Relaxed structures from a DFT study of Si on Ir's site at the intrinsic stacking fault on (111) in Ir (Fm-3m)

They can include metastable forms and reference structures, such as a clean host or a free molecule. Learned potentials proposed many of the starting structures, and made any amorphous part.

A guest at one site (Ir131Si), relaxed in r2SCAN:
132
Lattice="8.1569 -4.7094 0 0 9.4187 0 0 0 24.4309" pbc="T T T"
Ir 5.438 -3.139 2.216
Ir 1.359 -0.784 2.217
Ir 4.082 -0.787 2.22
Ir 6.796 -0.785 2.216
Ir 0 1.57 2.217
Ir 2.719 1.57 2.217
Ir 5.438 1.571 2.216
Ir 1.359 3.928 2.22
Ir 4.079 3.924 2.216
Ir 6.794 3.923 2.22
Ir 0.001 6.278 2.216
Ir 2.718 6.278 2.216
Ir 6.799 -3.925 4.436
Ir 2.719 -1.568 4.436
Ir 5.442 -1.572 4.445
Ir 1.359 0.785 4.443
Ir 4.077 0.784 4.436
Ir 6.797 0.785 4.435
Ir 0.001 3.139 4.436
Ir 2.718 3.139 4.436
Ir 5.434 3.137 4.445
Ir 1.359 5.498 4.445
Ir 4.078 5.494 4.435
Ir 0 7.85 4.436
Ir 6.792 -2.351 6.656
Ir 0.002 0.001 6.666
Ir 2.717 0.001 6.666
Ir 5.436 0.003 6.664
Ir 8.155 -0.003 6.664
Ir 1.359 2.353 6.666
Ir 4.084 2.358 6.656
Ir 6.801 2.354 6.664
Ir 2.721 4.706 6.664
Ir 5.439 4.713 6.664
Ir 1.359 7.057 6.656
Ir 4.075 7.064 6.664
Ir 5.44 -3.135 8.88
Ir 1.359 -0.77 8.9
Ir 4.073 -0.782 8.877
Ir 6.795 -0.789 8.88
Ir 0.013 1.562 8.9
Ir 2.706 1.562 8.9
Ir 5.436 1.574 8.88
Ir 1.359 3.918 8.877
Ir 4.081 3.92 8.88
Ir 6.803 3.928 8.877
Ir 0.005 6.279 8.88
Ir 2.714 6.279 8.88
Ir 6.818 -3.935 11.087
Ir 5.439 -1.57 11.089
Ir 2.717 -1.546 11.087
Si 1.359 0.785 11.14
Ir 4.057 0.775 11.087
Ir 6.797 0.785 11.091
Ir 0.019 3.127 11.087
Ir 2.7 3.127 11.087
Ir 5.437 3.139 11.089
Ir 1.359 5.495 11.089
Ir 4.078 5.494 11.091
Ir 0.002 7.872 11.087
Ir 5.442 -3.139 13.331
Ir 1.359 -0.783 13.291
Ir 4.08 -0.786 13.334
Ir 6.799 -0.788 13.331
Ir 0.001 1.569 13.291
Ir 2.718 1.569 13.291
Ir 5.434 1.57 13.331
Ir 1.359 3.926 13.334
Ir 4.077 3.921 13.331
Ir 6.796 3.924 13.334
Ir 0.002 6.282 13.331
Ir 2.717 6.282 13.331
Ir 2.72 -1.566 15.542
Ir 5.441 -1.571 15.548
Ir 1.359 0.785 15.529
Ir 4.075 0.782 15.542
Ir 6.797 0.785 15.543
Ir 0.004 3.138 15.542
Ir 2.715 3.138 15.542
Ir 5.435 3.138 15.548
Ir 8.156 3.143 15.542
Ir 1.359 5.498 15.548
Ir 4.078 5.494 15.543
Ir 6.8 5.492 15.542
Ir 4.078 -2.354 17.757
Ir 6.798 -2.355 17.76
Ir 0.002 0.001 17.756
Ir 2.717 0.001 17.756
Ir 5.437 0 17.757
Ir 1.359 2.352 17.756
Ir 4.078 2.354 17.76
Ir 6.798 2.356 17.757
Ir 0 4.708 17.757
Ir 2.719 4.708 17.757
Ir 5.439 4.71 17.757
Ir 1.359 7.065 17.76
Ir 5.437 -3.139 19.982
Ir 1.359 -0.784 19.986
Ir 4.078 -0.785 19.984
Ir 6.796 -0.785 19.982
Ir 0.001 1.569 19.986
Ir 2.718 1.569 19.986
Ir 5.439 1.571 19.982
Ir 1.359 3.924 19.984
Ir 4.08 3.925 19.982
Ir 6.798 3.925 19.984
Ir 0 6.278 19.982
Ir 2.719 6.278 19.982
Ir 6.797 -3.925 22.205
Ir 2.719 -1.57 22.205
Ir 5.437 -1.569 22.206
Ir 1.359 0.785 22.205
Ir 4.079 0.785 22.205
Ir 6.797 0.785 22.203
Ir 0 3.14 22.205
Ir 2.719 3.14 22.205
Ir 5.439 3.14 22.206
Ir 1.359 5.493 22.206
Ir 4.078 5.494 22.203
Ir 0 7.849 22.205
Ir 4.078 -2.354 24.427
Ir 6.797 -2.355 24.427
Ir 0.001 0.001 24.425
Ir 2.718 0.001 24.425
Ir 5.438 0 24.427
Ir 1.359 2.354 24.425
Ir 4.079 2.355 24.427
Ir 6.797 2.355 24.427
Ir 0 4.709 24.427
Ir 2.719 4.709 24.427
Ir 5.438 4.709 24.427
Ir 1.359 7.064 24.427

A guest at one site (Ir131Si), relaxed in r2SCAN:
132
Lattice="8.1569 -4.7094 0 0 9.4187 0 0 0 24.4309" pbc="T T T"
Ir 5.439 -0.001 -0.001
Ir 2.719 4.711 -0.001
Ir 8.156 4.709 -0.001
Ir 5.438 -3.14 2.217
Ir 1.359 -0.785 2.214
Ir 4.079 -0.785 2.214
Ir 6.802 -0.787 2.226
Ir -0.001 1.569 2.214
Ir 2.719 1.57 2.22
Ir 5.439 1.569 2.214
Ir 1.36 3.925 2.214
Ir 4.078 3.925 2.214
Ir 6.793 3.922 2.226
Ir 0 6.279 2.217
Ir 2.719 6.284 2.226
Ir 6.801 -3.921 4.439
Ir 5.433 -1.569 4.439
Ir 8.155 -1.569 4.433
Ir 1.362 0.786 4.437
Ir 4.076 0.786 4.437
Ir 6.794 0.789 4.439
Ir 2.719 3.137 4.437
Ir 5.44 3.141 4.433
Ir 1.358 5.489 4.439
Ir 4.08 5.489 4.439
Ir 2.719 7.847 4.433
Ir 0.005 7.85 4.439
Ir 6.796 -2.351 6.663
Ir 0.002 0.001 6.664
Ir 2.719 0.01 6.673
Ir 5.436 0.001 6.664
Ir 8.153 0 6.663
Ir 1.368 2.35 6.673
Ir 4.07 2.35 6.673
Ir 6.799 2.358 6.663
Ir 2.719 4.707 6.664
Ir 5.442 4.709 6.663
Ir 1.362 7.061 6.663
Ir 4.076 7.061 6.663
Ir 5.438 -3.14 8.877
Ir 1.376 -0.759 8.873
Ir 4.062 -0.759 8.873
Ir 6.799 -0.786 8.876
Ir 0.031 1.571 8.873
Si 2.719 1.57 8.904
Ir 5.407 1.571 8.873
Ir 1.373 3.897 8.873
Ir 4.064 3.897 8.873
Ir 6.796 3.924 8.876
Ir 0 6.279 8.877
Ir 2.719 6.281 8.876
Ir 2.719 -1.567 11.086
Ir 5.439 -1.567 11.086
Ir 1.371 0.791 11.059
Ir 4.067 0.791 11.059
Ir 6.795 0.782 11.086
Ir 0.003 3.138 11.086
Ir 2.719 3.127 11.059
Ir 5.435 3.138 11.086
Ir 8.156 3.143 11.086
Ir 1.363 5.494 11.086
Ir 4.075 5.494 11.086
Ir 6.8 5.492 11.086
Ir 5.438 -3.14 13.33
Ir 1.36 -0.785 13.329
Ir 4.078 -0.785 13.329
Ir 6.795 -0.784 13.336
Ir 0 1.57 13.329
Ir 2.719 1.57 13.313
Ir 5.438 1.57 13.329
Ir 1.359 3.924 13.329
Ir 4.079 3.924 13.329
Ir 6.8 3.926 13.336
Ir 0 6.279 13.33
Ir 2.719 6.276 13.336
Ir 6.799 -3.923 15.544
Ir 5.436 -1.57 15.544
Ir 1.36 0.785 15.542
Ir 4.077 0.785 15.542
Ir 6.796 0.787 15.544
Ir 2.719 3.138 15.542
Ir 1.359 5.492 15.544
Ir 4.079 5.492 15.544
Ir 0.002 7.849 15.544
Ir 2.719 -1.57 15.551
Ir 0 3.14 15.551
Ir 5.438 3.14 15.551
Ir 4.078 -2.353 17.76
Ir 6.799 -2.355 17.76
Ir 0 0 17.759
Ir 2.719 0.002 17.761
Ir 5.438 0 17.759
Ir 1.361 2.354 17.761
Ir 4.077 2.354 17.761
Ir 6.796 2.355 17.76
Ir 0.001 4.708 17.76
Ir 2.719 4.709 17.759
Ir 5.437 4.708 17.76
Ir 1.36 7.065 17.76
Ir 5.438 -3.14 19.983
Ir 1.359 -0.786 19.985
Ir 4.078 -0.786 19.985
Ir 6.796 -0.784 19.987
Ir -0.001 1.57 19.985
Ir 2.719 1.57 19.987
Ir 5.439 1.57 19.985
Ir 1.359 3.925 19.985
Ir 4.079 3.925 19.985
Ir 6.799 3.925 19.987
Ir 0 6.279 19.983
Ir 2.719 6.278 19.987
Ir 6.798 -3.924 22.208
Ir 2.719 -1.57 22.207
Ir 5.438 -1.569 22.208
Ir 1.36 0.785 22.204
Ir 4.078 0.785 22.204
Ir 6.797 0.785 22.208
Ir 0 3.14 22.207
Ir 2.719 3.139 22.204
Ir 5.438 3.14 22.207
Ir 1.36 5.494 22.208
Ir 4.078 5.494 22.208
Ir 0 7.85 22.208
Ir 4.078 -2.355 24.427
Ir 6.797 -2.354 24.427
Ir 2.719 0.001 24.427
Ir 1.36 2.354 24.427
Ir 4.078 2.354 24.427
Ir 6.798 2.355 24.427
Ir 0 4.709 24.427
Ir 5.438 4.709 24.427
Ir 1.36 7.064 24.427

A guest at one site (Ir131Si), relaxed in r2SCAN:
132
Lattice="8.1569 -4.7094 0 0 9.4187 0 0 0 24.4309" pbc="T T T"
Ir 4.082 -2.357 0.005
Ir 0 0 0
Ir 4.075 2.353 0.005
Ir 0 4.713 0.005
Ir 5.436 -3.139 2.212
Ir 1.357 -0.784 2.217
Ir 4.075 -0.78 2.22
Ir 6.795 -0.79 2.22
Ir 0 1.567 2.217
Ir 2.721 1.571 2.212
Ir 5.443 1.57 2.22
Ir 1.362 3.92 2.22
Ir 4.081 3.929 2.22
Ir 6.8 3.926 2.217
Ir 0 6.277 2.212
Ir 2.714 6.28 2.22
Ir 6.807 -3.93 4.449
Ir 2.717 -1.569 4.439
Ir 5.433 -1.572 4.438
Ir 1.349 0.779 4.449
Ir 4.079 0.79 4.438
Ir 6.801 0.782 4.438
Ir 0 3.138 4.439
Ir 2.724 3.138 4.438
Ir 5.439 3.14 4.439
Ir 1.356 5.491 4.438
Ir 4.078 5.499 4.438
Ir 0 7.861 4.449
Ir 4.078 -2.354 6.659
Ir 6.811 -2.379 6.658
Si 0 0 6.652
Ir 2.692 0 6.658
Ir 5.438 0 6.659
Ir 1.346 2.331 6.658
Ir 4.079 2.355 6.659
Ir 6.811 2.378 6.658
Ir 0 4.709 6.659
Ir 2.719 4.709 6.659
Ir 5.465 4.71 6.658
Ir 1.346 7.088 6.658
Ir 5.44 -3.141 8.868
Ir 1.345 -0.776 8.857
Ir 4.078 -0.789 8.87
Ir 6.801 -0.783 8.87
Ir 0 1.553 8.857
Ir 2.717 1.569 8.868
Ir 5.434 1.572 8.87
Ir 1.356 3.926 8.87
Ir 4.079 3.92 8.87
Ir 6.812 3.933 8.857
Ir 0 6.281 8.868
Ir 2.723 6.281 8.87
Ir 6.798 -3.925 11.088
Ir 2.717 -1.569 11.091
Ir 5.441 -1.57 11.082
Ir 1.359 0.785 11.088
Ir 4.076 0.782 11.082
Ir 6.796 0.788 11.082
Ir 0 3.138 11.091
Ir 2.716 3.139 11.082
Ir 5.44 3.141 11.091
Ir 1.361 5.497 11.082
Ir 4.08 5.492 11.082
Ir 0 7.85 11.088
Ir 5.436 -3.139 13.335
Ir 1.361 -0.786 13.332
Ir 4.075 -0.786 13.33
Ir 6.8 -0.787 13.33
Ir 0 1.572 13.332
Ir 2.72 1.571 13.335
Ir 5.439 1.573 13.33
Ir 1.357 3.922 13.33
Ir 4.082 3.924 13.33
Ir 6.796 3.923 13.332
Ir 0 6.277 13.335
Ir 2.718 6.282 13.33
Ir 6.798 -3.925 15.547
Ir 2.72 -1.57 15.548
Ir 5.439 -1.569 15.545
Ir 1.359 0.785 15.547
Ir 4.078 0.784 15.545
Ir 6.797 0.785 15.545
Ir 0 3.14 15.548
Ir 2.718 3.14 15.545
Ir 5.437 3.139 15.548
Ir 1.36 5.495 15.545
Ir 4.079 5.493 15.545
Ir 0 7.85 15.547
Ir 4.078 -2.354 17.763
Ir 6.797 -2.355 17.762
Ir 0 0 17.762
Ir 2.718 0 17.762
Ir 5.438 0 17.76
Ir 1.359 2.354 17.762
Ir 4.079 2.355 17.763
Ir 6.798 2.355 17.762
Ir 0 4.709 17.763
Ir 2.719 4.709 17.76
Ir 5.438 4.71 17.762
Ir 1.359 7.064 17.762
Ir 5.437 -3.139 19.988
Ir 1.359 -0.785 19.984
Ir 4.079 -0.785 19.988
Ir 6.797 -0.785 19.988
Ir 0 1.57 19.984
Ir 2.719 1.57 19.988
Ir 5.438 1.57 19.988
Ir 1.359 3.925 19.988
Ir 4.078 3.924 19.988
Ir 6.798 3.925 19.984
Ir 0 6.279 19.988
Ir 2.719 6.279 19.988
Ir 6.798 -3.925 22.207
Ir 2.72 -1.57 22.21
Ir 5.437 -1.57 22.207
Ir 1.358 0.784 22.207
Ir 4.079 0.785 22.207
Ir 6.798 0.784 22.207
Ir 0 3.141 22.21
Ir 2.72 3.14 22.207
Ir 5.437 3.139 22.21
Ir 1.359 5.494 22.207
Ir 4.078 5.495 22.207
Ir 0 7.85 22.207
Ir 6.798 -2.354 24.425
Ir 2.719 -0.001 24.425
Ir 5.438 0 24.427
Ir 1.359 2.355 24.425
Ir 6.797 2.355 24.425
Ir 2.719 4.709 24.427
Ir 5.438 4.709 24.425
Ir 1.36 7.064 24.425

A guest at one site (Ir131Si), relaxed in r2SCAN:
132
Lattice="8.1569 -4.7094 0 0 9.4187 0 0 0 24.4309" pbc="T T T"
Ir 6.797 -2.35 -0.001
Ir 0.003 0.002 0
Ir 2.719 0.012 0.01
Ir 5.435 0.002 0
Ir 8.153 -0.002 -0.001
Ir 1.37 2.349 0.01
Ir 4.068 2.349 0.01
Ir 6.798 2.359 -0.001
Ir 2.719 4.706 0
Ir 5.442 4.708 -0.001
Ir 1.363 7.061 -0.001
Ir 4.075 7.061 -0.001
Ir 5.438 -3.14 2.215
Ir 1.374 -0.761 2.215
Ir 4.064 -0.761 2.215
Ir 6.798 -0.785 2.215
Ir 0.028 1.57 2.215
Si 2.719 1.57 2.218
Ir 5.41 1.57 2.215
Ir 1.373 3.9 2.215
Ir 4.064 3.9 2.215
Ir 6.797 3.924 2.215
Ir 0 6.279 2.215
Ir 2.719 6.279 2.215
Ir 2.719 -1.567 4.429
Ir 5.443 -1.569 4.431
Ir 1.37 0.791 4.42
Ir 4.068 0.791 4.42
Ir 6.799 0.78 4.431
Ir 0.003 3.138 4.429
Ir 2.719 3.128 4.42
Ir 5.435 3.138 4.429
Ir 8.152 3.141 4.431
Ir 1.363 5.498 4.431
Ir 4.075 5.498 4.431
Ir 6.796 5.489 4.431
Ir 6.801 -2.359 6.654
Ir 4.08 -2.349 6.654
Ir 2.719 0.002 6.656
Ir 5.44 -0.001 6.663
Ir 1.361 2.354 6.656
Ir 4.077 2.354 6.656
Ir 6.794 2.35 6.654
Ir 0.006 4.708 6.654
Ir 2.719 4.712 6.663
Ir 5.432 4.708 6.654
Ir 8.155 4.708 6.663
Ir 1.358 7.069 6.654
Ir 5.438 -3.14 8.872
Ir 1.36 -0.785 8.875
Ir 4.078 -0.785 8.875
Ir 6.795 -0.783 8.865
Ir 0 1.57 8.875
Ir 2.719 1.57 8.867
Ir 5.438 1.57 8.875
Ir 1.359 3.924 8.875
Ir 4.079 3.924 8.875
Ir 6.8 3.926 8.865
Ir 0 6.279 8.872
Ir 2.719 6.276 8.865
Ir 6.797 -3.925 11.086
Ir 2.719 -1.57 11.083
Ir 5.438 -1.57 11.086
Ir 1.361 0.786 11.086
Ir 4.077 0.786 11.086
Ir 6.798 0.785 11.086
Ir -0.001 3.14 11.083
Ir 2.719 3.138 11.086
Ir 5.438 3.14 11.083
Ir 1.36 5.495 11.086
Ir 4.078 5.495 11.086
Ir 0 7.849 11.086
Ir 5.438 -3.14 13.331
Ir 1.359 -0.785 13.333
Ir 4.079 -0.785 13.333
Ir 6.796 -0.784 13.335
Ir -0.001 1.57 13.333
Ir 2.719 1.57 13.332
Ir 5.438 1.57 13.333
Ir 1.359 3.925 13.333
Ir 4.079 3.925 13.333
Ir 6.798 3.925 13.335
Ir 0 6.279 13.331
Ir 2.719 6.278 13.335
Ir 6.797 -3.925 15.55
Ir 2.719 -1.57 15.548
Ir 5.439 -1.57 15.55
Ir 1.36 0.785 15.545
Ir 4.078 0.785 15.545
Ir 6.798 0.784 15.55
Ir -0.001 3.14 15.548
Ir 2.719 3.139 15.545
Ir 5.439 3.14 15.548
Ir 1.36 5.495 15.55
Ir 4.078 5.495 15.55
Ir -0.001 7.849 15.55
Ir 4.078 -2.355 17.763
Ir 6.797 -2.354 17.763
Ir 2.719 0.001 17.763
Ir 5.439 -0.001 17.766
Ir 1.36 2.354 17.763
Ir 4.078 2.354 17.763
Ir 6.797 2.355 17.763
Ir -0.001 4.709 17.763
Ir 2.719 4.71 17.766
Ir 5.438 4.709 17.763
Ir 8.156 4.709 17.766
Ir 1.36 7.064 17.763
Ir 5.438 -3.14 19.987
Ir 1.359 -0.785 19.985
Ir 4.079 -0.785 19.985
Ir 6.801 -0.787 19.996
Ir 0 1.569 19.985
Ir 2.719 1.57 19.992
Ir 5.438 1.569 19.985
Ir 1.36 3.925 19.985
Ir 4.078 3.925 19.985
Ir 6.794 3.923 19.996
Ir 0 6.279 19.987
Ir 2.719 6.283 19.996
Ir 6.801 -3.92 22.211
Ir 5.432 -1.569 22.211
Ir 8.154 -1.568 22.202
Ir 1.362 0.787 22.209
Ir 4.076 0.787 22.209
Ir 6.794 0.789 22.211
Ir 2.719 3.136 22.209
Ir 5.44 3.141 22.202
Ir 1.358 5.489 22.211
Ir 4.08 5.489 22.211
Ir 0.005 7.85 22.211
Ir 2.719 7.846 22.202

A guest at one site (Ir131Si), relaxed in r2SCAN:
132
Lattice="8.1569 -4.7094 0 0 9.4187 0 0 0 24.4309" pbc="T T T"
Ir 5.44 -3.141 2.21
Ir 1.348 -0.778 2.2
Ir 4.079 -0.79 2.211
Ir 6.802 -0.782 2.211
Ir 0 1.557 2.2
Ir 2.717 1.569 2.21
Ir 5.433 1.572 2.211
Ir 1.355 3.927 2.211
Ir 4.078 3.919 2.211
Ir 6.809 3.931 2.2
Ir 0 6.282 2.21
Ir 2.723 6.281 2.211
Ir 6.799 -3.926 4.432
Ir 2.722 -1.572 4.439
Ir 5.443 -1.57 4.43
Ir 1.357 0.784 4.432
Ir 4.075 0.781 4.43
Ir 6.795 0.79 4.43
Ir 0 3.143 4.439
Ir 2.713 3.139 4.43
Ir 5.435 3.138 4.439
Ir 1.362 5.499 4.43
Ir 4.082 5.49 4.43
Ir 0 7.851 4.432
Ir 4.074 -2.352 6.649
Ir 4.083 2.357 6.649
Ir 0 4.704 6.649
Ir 6.797 -2.355 6.66
Ir 0 0 6.653
Ir 2.719 0 6.66
Ir 5.438 0 6.658
Ir 1.36 2.355 6.66
Ir 6.798 2.354 6.66
Ir 2.719 4.709 6.658
Ir 5.438 4.71 6.66
Ir 1.359 7.064 6.66
Ir 5.436 -3.138 8.869
Ir 1.359 -0.784 8.872
Ir 4.079 -0.786 8.873
Ir 6.798 -0.784 8.873
Ir 0 1.569 8.872
Ir 2.721 1.571 8.869
Ir 5.437 1.57 8.873
Ir 1.359 3.925 8.873
Ir 4.078 3.924 8.873
Ir 6.798 3.925 8.872
Ir 0 6.277 8.869
Ir 2.72 6.279 8.873
Ir 6.798 -3.925 11.088
Ir 2.718 -1.569 11.086
Ir 5.438 -1.57 11.086
Ir 1.359 0.785 11.088
Ir 4.078 0.785 11.086
Ir 6.798 0.785 11.086
Ir 0 3.139 11.086
Ir 2.719 3.139 11.086
Ir 5.439 3.14 11.086
Ir 1.359 5.495 11.086
Ir 4.079 5.494 11.086
Ir 0 7.85 11.088
Ir 5.439 -3.14 13.335
Ir 1.359 -0.785 13.333
Ir 4.078 -0.785 13.335
Ir 6.798 -0.785 13.335
Ir 0 1.569 13.333
Ir 2.718 1.569 13.335
Ir 5.438 1.57 13.335
Ir 1.359 3.924 13.335
Ir 4.079 3.924 13.335
Ir 6.798 3.925 13.333
Ir 0 6.28 13.335
Ir 2.719 6.28 13.335
Ir 6.798 -3.925 15.549
Ir 5.437 -1.57 15.549
Ir 1.359 0.784 15.549
Ir 4.079 0.786 15.549
Ir 6.798 0.784 15.549
Ir 2.72 3.139 15.549
Ir 1.359 5.494 15.549
Ir 4.078 5.495 15.549
Ir 0 7.85 15.549
Ir 2.721 -1.571 15.553
Ir 0 3.142 15.553
Ir 5.436 3.138 15.553
Ir 4.083 -2.357 17.772
Ir 6.798 -2.354 17.761
Ir 0 0 17.768
Ir 2.719 0 17.761
Ir 5.438 0 17.764
Ir 1.359 2.355 17.761
Ir 4.074 2.352 17.772
Ir 6.797 2.355 17.761
Ir 0 4.715 17.772
Ir 2.719 4.709 17.764
Ir 5.438 4.709 17.761
Ir 1.36 7.064 17.761
Ir 5.435 -3.138 19.982
Ir 1.357 -0.784 19.989
Ir 4.075 -0.781 19.991
Ir 6.795 -0.79 19.991
Ir 0 1.567 19.989
Ir 2.722 1.572 19.982
Ir 5.443 1.57 19.991
Ir 1.362 3.919 19.991
Ir 4.082 3.929 19.991
Ir 6.799 3.926 19.989
Ir 0 6.276 19.982
Ir 2.713 6.28 19.991
Ir 6.809 -3.931 22.221
Ir 2.717 -1.569 22.212
Ir 5.433 -1.572 22.21
Ir 1.348 0.778 22.221
Ir 4.079 0.79 22.21
Ir 6.802 0.782 22.21
Ir 0 3.137 22.212
Ir 2.723 3.137 22.21
Ir 5.44 3.141 22.212
Ir 1.355 5.491 22.21
Ir 4.078 5.499 22.21
Ir 0 7.862 22.221
Ir 4.078 -2.355 24.426
Ir 6.812 -2.379 24.426
Si 0 0 24.426
Ir 2.69 0 24.426
Ir 5.438 0 24.426
Ir 1.345 2.33 24.426
Ir 4.078 2.355 24.426
Ir 6.812 2.379 24.426
Ir 0 4.709 24.426
Ir 2.719 4.709 24.426
Ir 5.466 4.709 24.426
Ir 1.345 7.089 24.426
